Relaxed surfaces of AlP3O12H6 (R3c)

Miller indices refer to the conventional cell with roughly a = 13.6 Å, c = 9.1 Å. A slab's termination, or an adsorbate's site, needn't be the most stable one. Unless it was free, the lattice is the bulk crystal's, which may come from another functional.

A (11-20) slab (4 Al, 24 H, 48 O and 12 P atoms), relaxed in r2SCAN+rVV10:
88
Lattice="8.3638 0 0 3.2902 8.4693 0 0 0 27.863" pbc="T T F"
H 1.682 2.199 6.594
O 1.077 1.604 7.049
H 4.52 5.95 7.351
O 7.821 3.319 7.947
O 9.544 7.536 7.898
O 4.628 5.207 7.954
H 10.175 8.275 7.976
H 8.034 4.18 8.346
P 8.882 2.235 8.392
O 8.163 1.09 9.061
O 1.637 2.92 9.126
P 9.167 7.005 9.337
O 9.33 5.507 9.358
O 3.873 7.068 9.406
P 4.323 5.637 9.451
O 7.603 7.254 9.508
H 7.428 8.166 9.842
H 6.412 6.09 9.994
O 3.44 4.616 10.091
O 5.691 5.46 10.232
O 9.876 7.84 10.362
Al 1.689 4.17 10.54
Al 3.292 8.424 10.584
O 4.053 1.227 10.676
O 1.788 0.414 10.858
H 4.79 1.829 10.934
O 8.261 3.736 10.963
H 5.809 3.908 11.025
O 5.944 3.024 11.444
P 2.717 1.382 11.512
O 7.744 1.308 11.711
O 2.321 2.817 11.673
P 7.476 2.774 11.801
O 10.06 5.323 12.011
O 3.416 7.268 12.062
P 10.81 6.37 12.766
O 3.045 0.86 12.982
O 7.636 3.063 13.346
O 9.661 7.173 13.5
H 3.23 1.622 13.584
H 7.545 4.006 13.631
H 8.276 6.178 13.725
H 5.756 7.942 13.809
O 3.285 5.653 13.916
O 7.467 5.653 13.947
H 4.094 6.178 14.138
H 9.938 7.942 14.054
H 3.363 4.006 14.232
H 7.411 1.622 14.279
O 5.479 7.173 14.363
O 3.454 3.063 14.517
O 7.227 0.86 14.881
P 6.628 6.37 15.097
O 7.598 7.268 15.801
O 5.878 5.323 15.852
P 3.294 2.774 16.062
O 3.562 1.308 16.152
O 6.503 2.817 16.19
P 6.899 1.382 16.351
O 1.762 3.024 16.419
H 1.627 3.908 16.838
H 8.972 1.829 16.929
O 4.079 3.736 16.9
O 5.97 0.414 17.005
O 8.234 1.227 17.187
Al 5.871 4.17 17.323
Al 7.474 8.424 17.279
O 5.694 7.84 17.501
O 9.873 5.46 17.631
O 7.622 4.616 17.772
H 10.594 6.09 17.869
H 3.246 8.166 18.021
P 8.505 5.637 18.412
O 3.421 7.254 18.355
O 5.148 5.507 18.505
P 4.985 7.005 18.526
O 8.055 7.068 18.457
O 5.819 2.92 18.737
O 3.981 1.09 18.802
P 4.7 2.235 19.471
H 3.853 4.18 19.517
O 3.639 3.319 19.916
O 8.809 5.207 19.909
H 5.993 8.275 19.887
O 5.363 7.536 19.965
H 8.701 5.95 20.512
O 5.259 1.604 20.814
H 5.864 2.199 21.269

A (10-10) slab (6 Al, 36 H, 72 O and 18 P atoms), relaxed in r2SCAN+rVV10 with the first 76 atoms held:
132
Lattice="9.086 0 0 0 13.5033 0 0 0 29.3195" pbc="T T F"
O 8.013 0.901 11.321
O 3.47 12.602 11.321
O 1.955 3.369 11.721
O 6.498 10.134 11.721
O 8 5.629 11.867
O 3.457 7.874 11.867
H 2.745 3.156 12.278
O 5.565 6.384 12.326
O 1.022 7.12 12.326
H 7.288 10.347 12.278
H 0.45 3.038 12.46
H 4.993 10.465 12.46
P 8.346 1.218 12.845
P 6.832 5.749 12.794
P 2.289 7.754 12.794
P 3.803 12.285 12.845
O 8.702 2.76 12.911
O 4.159 10.743 12.911
O 0.428 0.356 13.205
O 4.159 2.935 13.214
H 4.993 3.465 13.199
H 7.288 3.682 13.188
H 2.745 9.822 13.188
H 0.45 10.038 13.199
O 8.702 10.568 13.214
O 4.971 13.148 13.205
O 6.498 4.27 13.282
O 1.955 9.233 13.282
O 7.08 1.131 13.629
O 2.537 12.373 13.629
O 7.188 6.576 14.097
O 2.645 6.927 14.097
O 2.537 1.499 14.266
O 7.08 12.005 14.266
P 3.803 2.221 14.582
H 8.022 6.325 14.563
H 3.479 7.178 14.563
P 8.346 11.282 14.582
Al 1.5 0 14.707
Al 6.043 0 14.707
H 1.231 6.226 14.756
H 5.774 7.277 14.756
O 4.971 1.478 15.149
O 0.428 12.025 15.149
O 0.441 5.851 15.219
O 4.984 7.653 15.219
O 3.47 3.383 15.619
O 8.013 10.121 15.619
O 0.428 1.123 15.766
O 4.971 12.38 15.766
O 7.08 0.368 16.225
H 4.26 3.596 16.176
H 8.803 9.908 16.176
O 2.537 13.135 16.225
H 1.965 3.713 16.358
H 6.508 9.79 16.358
P 8.346 1.003 16.692
P 0.775 5.533 16.743
P 5.318 7.97 16.743
P 3.803 12.501 16.692
O 1.131 3.992 16.809
O 5.674 9.512 16.809
H 8.803 3.07 17.086
H 6.508 3.286 17.097
O 5.674 3.816 17.112
O 1.942 6.396 17.103
O 6.485 7.107 17.103
O 1.131 9.687 17.112
H 1.965 10.217 17.097
H 4.26 10.433 17.086
O 8.013 2.482 17.18
O 3.47 11.022 17.18
O 8.594 5.621 17.527
O 4.051 7.882 17.527
O 8.702 0.175 17.995
O 4.159 13.328 17.995
H 7.306 5.323 6.972
H 2.763 8.181 6.972
O 6.524 5.402 7.528
O 1.981 8.101 7.528
P 6.886 5.424 9.069
P 2.343 8.079 9.069
H 3.713 4.205 9.157
H 8.256 9.298 9.157
O 7.942 6.467 9.333
O 3.399 7.037 9.333
O 2.853 3.832 9.405
O 7.489 3.993 9.361
O 2.946 9.511 9.361
O 7.396 9.671 9.405
O 5.556 5.571 9.757
O 1.013 7.932 9.757
H 8.324 4.066 9.853
H 3.781 9.437 9.853
O 0.997 5.211 10.368
O 5.54 8.292 10.368
P 2.304 4.542 10.706
P 6.847 8.961 10.706
Al 4.531 6.736 10.821
Al 9.074 6.767 10.821
H 8.685 0.331 10.932
H 4.142 13.173 10.932
O 3.404 5.335 11.341
O 7.947 8.168 11.341
H 0.566 0.018 18.076
H 5.109 13.486 18.076
O 4.07 5.258 18.166
O 8.613 8.245 18.166
P 5.331 4.523 18.485
P 0.788 8.981 18.485
Al 3.017 6.729 18.593
Al 7.56 6.774 18.593
O 6.495 5.278 19.057
O 1.952 8.225 19.057
O 5.02 3.341 19.501
O 0.477 10.163 19.501
O 1.857 5.611 19.599
O 6.4 7.892 19.599
O 8.561 6.444 20.187
O 4.018 7.059 20.187
H 5.617 3.372 20.255
H 1.074 10.131 20.255
P 0.814 5.92 20.636
P 5.357 7.584 20.636
O 0.449 4.603 21.442
H 6.871 6.319 21.413
H 2.328 7.184 21.413
O 4.992 8.9 21.442
H 1.234 4.117 21.719
O 5.983 6.594 21.704
O 1.44 6.909 21.704
H 5.777 9.386 21.719
